Relaxed structures from a DFT study of CH3CCH adsorbed on Si-terminated TaSi2(10-12)

They can include metastable forms and reference structures, such as a clean host or a free molecule. Learned potentials proposed many of the starting structures, and made any amorphous part.

A slab (C3H4Si60Ta27), relaxed in rev-vdW-DF2 with the first 45 atoms held:
94
Lattice="14.3049 0 0 -4.6427 10.6756 0 0 0 25" pbc="T T F"
Si 10.787 1.638 6
Si 6.519 2.264 6.038
Si -0.298 5.197 6
Si 9.74 5.822 6.038
Si 2.923 8.755 6
Si -1.344 9.381 6.038
Si 13.721 0.529 6.488
Si 2.636 4.087 6.488
Si 5.857 7.646 6.488
Ta 8.317 0.564 6.88
Si 4.068 1.101 6.86
Ta 11.538 4.123 6.88
Si 7.289 4.66 6.86
Ta 0.454 7.681 6.88
Si 10.509 8.218 6.86
Ta 0.257 3.004 7.31
Ta 3.478 6.563 7.31
Ta 6.698 10.121 7.31
Ta 1.67 0.107 7.74
Ta 4.891 3.665 7.74
Ta 8.112 7.224 7.74
Si 9.069 3.049 7.759
Si -2.015 6.607 7.759
Si 1.205 10.166 7.759
Si 12.182 1.921 8.132
Si 1.098 5.48 8.132
Si 4.319 9.038 8.132
Si 6.761 2.045 8.581
Si 2.493 2.671 8.62
Si 9.981 5.604 8.581
Si 5.714 6.229 8.62
Si -1.103 9.162 8.581
Si 8.935 9.788 8.62
Si 9.695 0.936 9.069
Si -1.389 4.494 9.069
Si 1.831 8.053 9.069
Si 0.042 1.508 9.442
Si 3.263 5.067 9.442
Si 6.483 8.625 9.442
Ta 4.291 0.971 9.461
Ta 7.512 4.53 9.461
Ta 10.733 8.088 9.461
Ta 10.536 3.411 9.891
Ta -0.548 6.97 9.891
Ta 2.672 10.528 9.891
Ta 11.952 0.504 10.288
Si 5.042 3.438 10.31
Ta 0.864 4.072 10.301
Si 8.282 7.005 10.307
Ta 4.089 7.628 10.297
Si -2.816 10.559 10.309
Si 8.172 2.328 10.698
Si 11.4 5.882 10.697
Si 0.315 9.444 10.694
Si 2.7 2.457 11.247
Si 12.786 3.08 11.175
Si 1.692 6.645 11.173
Si 4.909 10.192 11.162
Si 5.916 6.01 11.27
Si 9.149 9.577 11.254
Si 5.646 1.369 11.716
Si -2.211 8.483 11.715
Si 8.842 4.909 11.769
Ta 0.292 1.403 12.028
Ta 3.502 4.969 12.022
Ta 6.72 8.541 12.011
Si 10.433 1.892 12.175
Si -0.672 5.476 12.208
Si 2.528 9.03 12.204
Ta 3.329 0.231 12.379
Ta 6.526 3.78 12.436
Ta 9.781 7.348 12.379
Ta 7.92 0.909 12.816
Ta 11.147 4.471 12.829
Ta 0.049 8.034 12.837
Si 12.22 0.254 12.927
Si 1.14 3.816 12.948
Si 4.329 7.399 12.932
Si 7.424 6.358 13.23
Si -3.72 9.781 13.247
Si 4.101 2.657 13.255
Si 12.745 2.625 13.577
Si 1.651 6.183 13.576
Si -2.208 6.853 13.605
Si 4.924 9.785 13.575
Si 1.018 10.431 13.62
Si 8.864 3.297 13.684
C 6.771 5.132 14.466
C 7.451 3.951 14.769
H 5.886 5.391 15.067
H 7.378 2.092 15.916
C 7.053 3.14 15.98
H 5.959 3.152 16.124
H 7.517 3.588 16.875

A slab (C3H4Si60Ta27), relaxed in rev-vdW-DF2 with the first 45 atoms held:
94
Lattice="14.3049 0 0 -4.6427 10.6756 0 0 0 25" pbc="T T F"
Si 10.787 1.638 6
Si 6.519 2.264 6.038
Si -0.298 5.197 6
Si 9.74 5.822 6.038
Si 2.923 8.755 6
Si -1.344 9.381 6.038
Si 13.721 0.529 6.488
Si 2.636 4.087 6.488
Si 5.857 7.646 6.488
Ta 8.317 0.564 6.88
Si 4.068 1.101 6.86
Ta 11.538 4.123 6.88
Si 7.289 4.66 6.86
Ta 0.454 7.681 6.88
Si 10.509 8.218 6.86
Ta 0.257 3.004 7.31
Ta 3.478 6.563 7.31
Ta 6.698 10.121 7.31
Ta 1.67 0.107 7.74
Ta 4.891 3.665 7.74
Ta 8.112 7.224 7.74
Si 9.069 3.049 7.759
Si -2.015 6.607 7.759
Si 1.205 10.166 7.759
Si 12.182 1.921 8.132
Si 1.098 5.48 8.132
Si 4.319 9.038 8.132
Si 6.761 2.045 8.581
Si 2.493 2.671 8.62
Si 9.981 5.604 8.581
Si 5.714 6.229 8.62
Si -1.103 9.162 8.581
Si 8.935 9.788 8.62
Si 9.695 0.936 9.069
Si -1.389 4.494 9.069
Si 1.831 8.053 9.069
Si 0.042 1.508 9.442
Si 3.263 5.067 9.442
Si 6.483 8.625 9.442
Ta 4.291 0.971 9.461
Ta 7.512 4.53 9.461
Ta 10.733 8.088 9.461
Ta 10.536 3.411 9.891
Ta -0.548 6.97 9.891
Ta 2.672 10.528 9.891
Ta 11.953 0.511 10.298
Si 5.047 3.442 10.309
Ta 0.868 4.062 10.288
Si 8.263 6.997 10.31
Ta 4.085 7.63 10.301
Si -2.803 10.564 10.307
Si 8.178 2.327 10.694
Si 11.393 5.887 10.698
Si 0.316 9.441 10.697
Si 12.772 3.075 11.162
Si 5.921 6.015 11.247
Si 1.702 6.639 11.175
Si 4.913 10.203 11.173
Si 2.707 2.46 11.254
Si 9.137 9.568 11.27
Si 5.652 1.366 11.715
Si 8.867 4.927 11.716
Si -2.242 8.468 11.768
Ta 0.278 1.424 12.011
Ta 3.513 4.962 12.028
Ta 6.722 8.527 12.022
Si 10.392 1.913 12.204
Si -0.651 5.45 12.175
Si 2.549 9.035 12.208
Ta 3.34 0.231 12.379
Ta 6.55 3.789 12.379
Ta 9.746 7.339 12.438
Ta 7.912 0.917 12.837
Ta 11.141 4.468 12.816
Ta 0.063 8.03 12.829
Si 12.192 0.282 12.932
Si 1.135 3.812 12.927
Si 4.361 7.374 12.947
Si 4.143 2.664 13.246
Si -3.66 9.916 13.231
Si 7.321 6.216 13.255
Si 12.787 2.668 13.575
Si 8.882 3.314 13.62
Si 1.662 6.184 13.577
Si 4.871 9.742 13.576
Si 1.013 10.411 13.605
Si -2.219 6.857 13.683
C 9.993 8.69 14.468
C 10.676 7.511 14.771
H 9.11 8.951 15.071
H 10.619 5.658 15.925
C 10.288 6.704 15.988
H 9.195 6.711 16.138
H 10.758 7.157 16.878

A slab (C3H4Si60Ta27), relaxed in rev-vdW-DF2 with the first 45 atoms held:
94
Lattice="14.3049 0 0 -4.6427 10.6756 0 0 0 25" pbc="T T F"
Si 10.787 1.638 6
Si 6.519 2.264 6.038
Si -0.298 5.197 6
Si 9.74 5.822 6.038
Si 2.923 8.755 6
Si -1.344 9.381 6.038
Si 13.721 0.529 6.488
Si 2.636 4.087 6.488
Si 5.857 7.646 6.488
Ta 8.317 0.564 6.88
Si 4.068 1.101 6.86
Ta 11.538 4.123 6.88
Si 7.289 4.66 6.86
Ta 0.454 7.681 6.88
Si 10.509 8.218 6.86
Ta 0.257 3.004 7.31
Ta 3.478 6.563 7.31
Ta 6.698 10.121 7.31
Ta 1.67 0.107 7.74
Ta 4.891 3.665 7.74
Ta 8.112 7.224 7.74
Si 9.069 3.049 7.759
Si -2.015 6.607 7.759
Si 1.205 10.166 7.759
Si 12.182 1.921 8.132
Si 1.098 5.48 8.132
Si 4.319 9.038 8.132
Si 6.761 2.045 8.581
Si 2.493 2.671 8.62
Si 9.981 5.604 8.581
Si 5.714 6.229 8.62
Si -1.103 9.162 8.581
Si 8.935 9.788 8.62
Si 9.695 0.936 9.069
Si -1.389 4.494 9.069
Si 1.831 8.053 9.069
Si 0.042 1.508 9.442
Si 3.263 5.067 9.442
Si 6.483 8.625 9.442
Ta 4.291 0.971 9.461
Ta 7.512 4.53 9.461
Ta 10.733 8.088 9.461
Ta 10.536 3.411 9.891
Ta -0.548 6.97 9.891
Ta 2.672 10.528 9.891
Ta 11.952 0.509 10.29
Si 5.047 3.442 10.31
Ta 0.868 4.061 10.287
Si 8.265 6.997 10.311
Ta 4.085 7.629 10.3
Si -2.803 10.564 10.309
Si 8.177 2.327 10.694
Si 11.391 5.889 10.703
Si 0.315 9.441 10.697
Si 12.772 3.071 11.16
Si 5.921 6.015 11.249
Si 1.703 6.638 11.173
Si 4.912 10.201 11.171
Si 2.707 2.46 11.254
Si 9.135 9.569 11.28
Si 5.652 1.365 11.715
Si 8.868 4.93 11.721
Si -2.248 8.469 11.774
Ta 0.28 1.421 12.013
Ta 3.514 4.962 12.028
Ta 6.721 8.526 12.018
Si 10.382 1.919 12.198
Si -0.647 5.444 12.166
Si 2.548 9.034 12.208
Ta 3.339 0.233 12.381
Ta 6.551 3.789 12.379
Ta 9.742 7.346 12.448
Ta 7.911 0.917 12.837
Ta 11.144 4.462 12.817
Ta 0.061 8.028 12.823
Si 12.172 0.293 12.911
Si 1.14 3.81 12.927
Si 4.359 7.379 12.946
Si 4.147 2.664 13.245
Si -3.664 9.909 13.25
Si 7.323 6.219 13.259
Si 12.799 2.671 13.574
Si 8.881 3.317 13.626
Si 1.662 6.186 13.575
Si 4.883 9.75 13.576
Si 1.01 10.41 13.604
Si -2.206 6.835 13.671
C 10.011 8.72 14.56
C 10.69 7.51 14.707
H 8.269 9.871 15.215
H 10.376 6.844 15.525
C 8.965 9.102 15.58
H 8.373 8.224 15.887
H 9.466 9.509 16.475

A slab (C3H4Si60Ta27), relaxed in rev-vdW-DF2 with the first 45 atoms held:
94
Lattice="14.3049 0 0 -4.6427 10.6756 0 0 0 25" pbc="T T F"
Si 10.787 1.638 6
Si 6.519 2.264 6.038
Si -0.298 5.197 6
Si 9.74 5.822 6.038
Si 2.923 8.755 6
Si -1.344 9.381 6.038
Si 13.721 0.529 6.488
Si 2.636 4.087 6.488
Si 5.857 7.646 6.488
Ta 8.317 0.564 6.88
Si 4.068 1.101 6.86
Ta 11.538 4.123 6.88
Si 7.289 4.66 6.86
Ta 0.454 7.681 6.88
Si 10.509 8.218 6.86
Ta 0.257 3.004 7.31
Ta 3.478 6.563 7.31
Ta 6.698 10.121 7.31
Ta 1.67 0.107 7.74
Ta 4.891 3.665 7.74
Ta 8.112 7.224 7.74
Si 9.069 3.049 7.759
Si -2.015 6.607 7.759
Si 1.205 10.166 7.759
Si 12.182 1.921 8.132
Si 1.098 5.48 8.132
Si 4.319 9.038 8.132
Si 6.761 2.045 8.581
Si 2.493 2.671 8.62
Si 9.981 5.604 8.581
Si 5.714 6.229 8.62
Si -1.103 9.162 8.581
Si 8.935 9.788 8.62
Si 9.695 0.936 9.069
Si -1.389 4.494 9.069
Si 1.831 8.053 9.069
Si 0.042 1.508 9.442
Si 3.263 5.067 9.442
Si 6.483 8.625 9.442
Ta 4.291 0.971 9.461
Ta 7.512 4.53 9.461
Ta 10.733 8.088 9.461
Ta 10.536 3.411 9.891
Ta -0.548 6.97 9.891
Ta 2.672 10.528 9.891
Ta 11.946 0.51 10.291
Ta 0.858 4.065 10.321
Si 8.28 6.997 10.307
Ta 4.081 7.62 10.314
Si -2.825 10.555 10.301
Si 5.05 3.457 10.368
Si 8.196 2.302 10.684
Si 11.395 5.883 10.692
Si 0.329 9.435 10.687
Si 2.76 2.445 11.101
Si 5.971 6.049 11.147
Si 12.778 3.073 11.168
Si 1.707 6.633 11.205
Si 9.164 9.589 11.246
Si 4.906 10.195 11.168
Si 5.641 1.384 11.732
Si 8.871 4.894 11.706
Si -2.215 8.461 11.713
Ta 0.313 1.413 12.048
Ta 6.76 8.559 12.016
Ta 3.51 4.906 12.093
Si -0.732 5.514 12.145
Si 10.4 1.94 12.192
Si 2.528 9.022 12.252
Ta 3.313 0.175 12.358
Ta 9.774 7.348 12.379
Ta 6.499 3.911 12.466
Ta 7.916 0.932 12.846
Ta 11.124 4.471 12.839
Ta 0.05 8.015 12.826
Si 12.223 0.329 12.922
Si 4.49 7.59 12.928
Si 1.052 3.801 12.984
Si 7.435 6.287 13.169
Si -3.714 9.753 13.248
Si 3.048 2.454 13.452
Si 12.816 2.717 13.584
Si 8.869 3.311 13.635
Si 1.465 6.056 13.61
Si -2.224 6.861 13.621
Si 5.123 9.998 13.596
Si 1.013 10.422 13.624
C 5.175 4.909 13.883
C 4.318 6.042 13.989
H 5.826 3.065 14.938
H 3.813 6.206 14.954
C 5.344 4.044 15.133
H 4.365 3.825 15.596
H 5.974 4.577 15.863

A slab (C3H4Si60Ta27), relaxed in rev-vdW-DF2 with the first 45 atoms held:
94
Lattice="14.3049 0 0 -4.6427 10.6756 0 0 0 25" pbc="T T F"
Si 10.787 1.638 6
Si 6.519 2.264 6.038
Si -0.298 5.197 6
Si 9.74 5.822 6.038
Si 2.923 8.755 6
Si -1.344 9.381 6.038
Si 13.721 0.529 6.488
Si 2.636 4.087 6.488
Si 5.857 7.646 6.488
Ta 8.317 0.564 6.88
Si 4.068 1.101 6.86
Ta 11.538 4.123 6.88
Si 7.289 4.66 6.86
Ta 0.454 7.681 6.88
Si 10.509 8.218 6.86
Ta 0.257 3.004 7.31
Ta 3.478 6.563 7.31
Ta 6.698 10.121 7.31
Ta 1.67 0.107 7.74
Ta 4.891 3.665 7.74
Ta 8.112 7.224 7.74
Si 9.069 3.049 7.759
Si -2.015 6.607 7.759
Si 1.205 10.166 7.759
Si 12.182 1.921 8.132
Si 1.098 5.48 8.132
Si 4.319 9.038 8.132
Si 6.761 2.045 8.581
Si 2.493 2.671 8.62
Si 9.981 5.604 8.581
Si 5.714 6.229 8.62
Si -1.103 9.162 8.581
Si 8.935 9.788 8.62
Si 9.695 0.936 9.069
Si -1.389 4.494 9.069
Si 1.831 8.053 9.069
Si 0.042 1.508 9.442
Si 3.263 5.067 9.442
Si 6.483 8.625 9.442
Ta 4.291 0.971 9.461
Ta 7.512 4.53 9.461
Ta 10.733 8.088 9.461
Ta 10.536 3.411 9.891
Ta -0.548 6.97 9.891
Ta 2.672 10.528 9.891
Ta 11.947 0.514 10.3
Si 5.059 3.451 10.328
Ta 0.862 4.085 10.3
Si 8.263 6.995 10.314
Ta 4.089 7.629 10.304
Si -2.826 10.558 10.302
Si 8.166 2.327 10.713
Si 11.391 5.89 10.692
Si 0.32 9.431 10.694
Si 2.693 2.467 11.217
Si 12.784 3.081 11.156
Si 1.694 6.643 11.184
Si 4.914 10.183 11.158
Si 5.925 6.003 11.284
Si 9.136 9.57 11.257
Si 5.649 1.324 11.633
Si 8.843 4.906 11.741
Si -2.222 8.48 11.716
Ta 0.286 1.408 12.021
Ta 3.502 4.96 12.027
Ta 6.723 8.515 12.032
Si 10.415 1.918 12.173
Si -0.681 5.485 12.212
Si 2.523 9.067 12.238
Ta 3.286 0.249 12.376
Ta 9.755 7.34 12.389
Ta 6.505 3.704 12.509
Ta 11.154 4.485 12.821
Ta 0.047 8.027 12.832
Si 12.213 0.286 12.939
Ta 7.908 0.98 12.889
Si 1.133 3.816 12.945
Si 4.339 7.395 12.944
Si 4.102 2.667 13.248
Si -3.721 9.781 13.237
Si 7.369 6.209 13.278
Si 12.829 2.706 13.564
Si 1.643 6.174 13.588
Si -2.214 6.894 13.624
Si 4.981 9.854 13.568
Si 0.87 10.437 13.598
Si 9.012 3.31 13.65
C 6.498 2.332 14.333
C 6.442 0.969 14.713
H 6.771 2.988 15.181
C 6.78 0.539 16.128
H 2.373 10.141 16.181
H 7.649 1.098 16.511
H 5.925 0.726 16.8
